Relaxed structures from a DFT study of the reaction Si2H5* + H* → SiH2* + SiH4(g) (elimination from an adsorbed fragment; the group's SiH3 leaves with the other site's H) at two neighbouring atoms of a step's edge (Si-Si2H5 and Si-H) on otherwise H-covered Si(001)-2×1 with unrebonded SB steps

They can include metastable forms and reference structures, such as a clean host or a free molecule. Learned potentials proposed many of the starting structures, and made any amorphous part.

A slab (H104Si206), relaxed in r2SCAN+rVV10 with the first 128 atoms held:
310
Lattice="15.3748 0 0 0 30.7495 0 0 0 25" pbc="T T F"
H 1.922 0.789 6
H 5.766 0.789 6
H 9.609 0.789 6
H 13.453 0.789 6
H 1.922 3.055 6
H 5.766 3.055 6
H 9.609 3.055 6
H 13.453 3.055 6
H 1.922 4.633 6
H 5.766 4.633 6
H 9.609 4.633 6
H 13.453 4.633 6
H 1.922 6.899 6
H 5.766 6.899 6
H 9.609 6.899 6
H 13.453 6.899 6
H 1.922 8.476 6
H 5.766 8.476 6
H 9.609 8.476 6
H 13.453 8.476 6
H 1.922 10.742 6
H 5.766 10.742 6
H 9.609 10.742 6
H 13.453 10.742 6
H 1.922 12.32 6
H 5.766 12.32 6
H 9.609 12.32 6
H 13.453 12.32 6
H 1.922 14.586 6
H 5.766 14.586 6
H 9.609 14.586 6
H 13.453 14.586 6
H 1.922 16.164 6
H 5.766 16.164 6
H 9.609 16.164 6
H 13.453 16.164 6
H 1.922 18.43 6
H 5.766 18.43 6
H 9.609 18.43 6
H 13.453 18.43 6
H 1.922 20.007 6
H 5.766 20.007 6
H 9.609 20.007 6
H 13.453 20.007 6
H 1.922 22.273 6
H 5.766 22.273 6
H 9.609 22.273 6
H 13.453 22.273 6
H 1.922 23.851 6
H 5.766 23.851 6
H 9.609 23.851 6
H 13.453 23.851 6
H 1.922 26.117 6
H 5.766 26.117 6
H 9.609 26.117 6
H 13.453 26.117 6
H 1.922 27.695 6
H 5.766 27.695 6
H 9.609 27.695 6
H 13.453 27.695 6
H 1.922 29.961 6
H 5.766 29.961 6
H 9.609 29.961 6
H 13.453 29.961 6
Si 1.922 1.922 6.968
Si 5.766 1.922 6.968
Si 9.609 1.922 6.968
Si 13.453 1.922 6.968
Si 1.922 5.766 6.968
Si 5.766 5.766 6.968
Si 9.609 5.766 6.968
Si 13.453 5.766 6.968
Si 1.922 9.609 6.968
Si 5.766 9.609 6.968
Si 9.609 9.609 6.968
Si 13.453 9.609 6.968
Si 1.922 13.453 6.968
Si 5.766 13.453 6.968
Si 9.609 13.453 6.968
Si 13.453 13.453 6.968
Si 1.922 17.297 6.968
Si 5.766 17.297 6.968
Si 9.609 17.297 6.968
Si 13.453 17.297 6.968
Si 1.922 21.14 6.968
Si 5.766 21.14 6.968
Si 9.609 21.14 6.968
Si 13.453 21.14 6.968
Si 1.922 24.984 6.968
Si 5.766 24.984 6.968
Si 9.609 24.984 6.968
Si 13.453 24.984 6.968
Si 1.922 28.828 6.968
Si 5.766 28.828 6.968
Si 9.609 28.828 6.968
Si 13.453 28.828 6.968
Si 0 1.922 8.327
Si 3.844 1.922 8.327
Si 7.687 1.922 8.327
Si 11.531 1.922 8.327
Si 0 5.766 8.327
Si 3.844 5.766 8.327
Si 7.687 5.766 8.327
Si 11.531 5.766 8.327
Si 0 9.609 8.327
Si 3.844 9.609 8.327
Si 7.687 9.609 8.327
Si 11.531 9.609 8.327
Si 0 13.453 8.327
Si 3.844 13.453 8.327
Si 7.687 13.453 8.327
Si 11.531 13.453 8.327
Si 0 17.297 8.327
Si 3.844 17.297 8.327
Si 7.687 17.297 8.327
Si 11.531 17.297 8.327
Si 0 21.14 8.327
Si 3.844 21.14 8.327
Si 7.687 21.14 8.327
Si 11.531 21.14 8.327
Si 0 24.984 8.327
Si 3.844 24.984 8.327
Si 7.687 24.984 8.327
Si 11.531 24.984 8.327
Si 0 28.828 8.327
Si 3.844 28.828 8.327
Si 7.687 28.828 8.327
Si 11.531 28.828 8.327
Si 0 0.002 9.624
Si 3.843 0.001 9.624
Si 7.687 0.001 9.624
Si 11.531 0.002 9.624
Si 3.836 7.684 9.62
Si 7.683 7.685 9.625
Si 11.526 7.686 9.625
Si 15.368 7.685 9.623
Si 3.837 3.841 9.74
Si 7.687 3.842 9.742
Si 11.532 3.842 9.741
Si 15.373 3.843 9.744
Si 3.864 11.514 9.719
Si 7.672 11.513 9.721
Si 11.542 11.513 9.722
Si 15.356 11.514 9.717
Si 3.876 15.368 9.695
Si 7.671 15.37 9.691
Si 11.556 15.373 9.685
Si 15.36 15.372 9.686
Si 3.877 19.22 9.679
Si 7.654 19.22 9.68
Si 11.57 19.221 9.679
Si 15.343 19.219 9.682
Si 3.864 23.066 9.686
Si 7.668 23.066 9.686
Si 11.553 23.066 9.685
Si 15.356 23.066 9.686
Si 3.86 26.924 9.714
Si 7.67 26.924 9.713
Si 11.549 26.924 9.713
Si 15.358 26.924 9.714
Si 1.921 0.019 10.932
Si 5.765 0.002 10.932
Si 9.609 0.019 10.932
Si 13.453 0.007 10.932
Si 1.914 7.662 10.928
Si 5.755 7.67 10.926
Si 9.604 7.666 10.935
Si 13.447 7.682 10.933
Si 9.614 19.23 10.945
Si 1.928 15.328 10.994
Si 9.616 15.334 10.995
Si 1.923 19.218 10.954
Si 1.923 23.109 10.994
Si 9.611 23.115 10.991
Si 9.61 26.997 11.049
Si 5.758 3.83 11.139
Si 9.612 3.835 11.145
Si 1.922 11.443 11.053
Si 9.604 11.444 11.073
Si 13.449 11.521 11.144
Si 5.779 15.368 11.123
Si 13.458 15.392 11.098
Si 5.763 19.222 11.119
Si 13.456 19.223 11.124
Si 5.766 23.053 11.098
Si 13.455 23.055 11.098
Si 5.765 26.919 11.139
Si 13.454 26.921 11.139
Si 1.922 26.993 11.052
Si 1.918 3.839 11.15
Si 13.451 3.842 11.15
Si 5.769 11.509 11.152
Si 1.93 13.383 12.335
Si 9.623 13.396 12.346
Si 1.926 17.286 12.269
Si 9.616 17.304 12.258
Si 1.924 21.15 12.268
Si 9.612 21.16 12.265
Si 1.923 25.055 12.334
Si 9.611 25.06 12.331
Si 1.921 1.829 12.416
Si 5.764 1.82 12.409
Si 9.609 1.829 12.415
Si 13.452 1.825 12.411
Si 5.749 5.841 12.393
Si 9.612 5.842 12.403
Si 1.912 5.851 12.411
Si 13.448 5.861 12.41
Si 1.911 9.483 12.394
Si 5.75 9.484 12.407
Si 9.594 9.479 12.419
Si 13.443 9.502 12.411
Si 1.921 28.948 12.399
Si 5.765 28.933 12.408
Si 9.609 28.949 12.399
Si 13.453 28.935 12.407
Si 5.786 13.455 12.538
Si 13.459 13.49 12.496
Si 5.764 17.302 12.516
Si 13.457 17.301 12.52
Si 5.767 21.146 12.52
Si 13.456 21.148 12.521
Si 5.766 24.958 12.495
Si 13.455 24.959 12.494
Si 3.843 1.208 13.628
Si 7.686 1.21 13.627
Si 11.532 1.21 13.628
Si 15.373 1.209 13.629
Si 7.675 6.424 13.602
Si 3.836 6.461 13.621
Si 11.525 6.47 13.628
Si 15.368 6.475 13.627
Si 7.662 8.821 13.608
Si 3.826 8.87 13.618
Si 11.523 8.881 13.632
Si 15.367 8.886 13.623
Si 0 29.548 13.624
Si 3.842 29.546 13.624
Si 7.687 29.548 13.623
Si 11.53 29.548 13.624
Si 7.798 17.365 13.739
Si 0.078 13.483 13.768
Si 3.773 13.473 13.784
Si 7.798 13.517 13.806
Si 11.474 13.502 13.778
Si 0.114 17.3 13.761
Si 3.736 17.298 13.762
Si 11.424 17.316 13.756
Si 0.113 21.141 13.761
Si 3.735 21.14 13.761
Si 7.801 21.171 13.757
Si 11.423 21.153 13.758
Si 0.073 24.959 13.768
Si 3.774 24.958 13.768
Si 7.76 24.977 13.765
Si 11.463 24.967 13.765
H 0.09 12.266 14.639
H 0.089 26.176 14.639
H 3.757 26.175 14.64
H 7.775 26.205 14.622
H 11.446 26.187 14.632
H 3.729 12.256 14.653
H 11.474 12.285 14.65
H 3.847 1.738 15.024
H 7.683 1.74 15.023
H 11.533 1.739 15.025
H 15.371 1.738 15.025
H 3.842 5.931 15.017
H 7.671 5.906 15.002
H 11.527 5.935 15.022
H 15.368 5.945 15.023
H 7.623 9.261 15.029
H 0.006 9.416 15.018
H 3.801 9.39 15.016
H 11.524 9.406 15.029
Si 0.721 15.39 14.997
Si 3.132 15.389 15.002
Si 10.811 15.415 14.994
Si 8.401 15.474 14.959
Si 0.721 19.22 14.979
Si 3.128 19.22 14.979
Si 10.816 19.236 14.977
Si 8.411 19.261 14.976
Si 0.718 23.051 14.996
Si 3.129 23.051 14.996
Si 8.406 23.076 14.995
Si 10.817 23.063 14.995
H 0.007 29.018 15.019
H 3.835 29.017 15.019
H 7.695 29.02 15.019
H 11.523 29.018 15.019
H 9.108 10.953 15.316
Si 8.264 12.128 15.647
H 5.462 10.679 16.063
H 7.854 15.463 16.349
H 0.183 15.407 16.39
H 3.667 15.412 16.395
H 11.336 15.438 16.391
H 0.183 19.22 16.372
H 3.665 19.22 16.373
H 7.867 19.241 16.367
H 11.355 19.234 16.37
H 0.182 23.032 16.389
H 3.665 23.032 16.388
H 7.868 23.047 16.387
H 11.354 23.042 16.387
H 9.104 12.997 16.525
Si 6.335 11.587 16.846
H 5.59 12.846 17.114
H 6.668 10.942 18.142
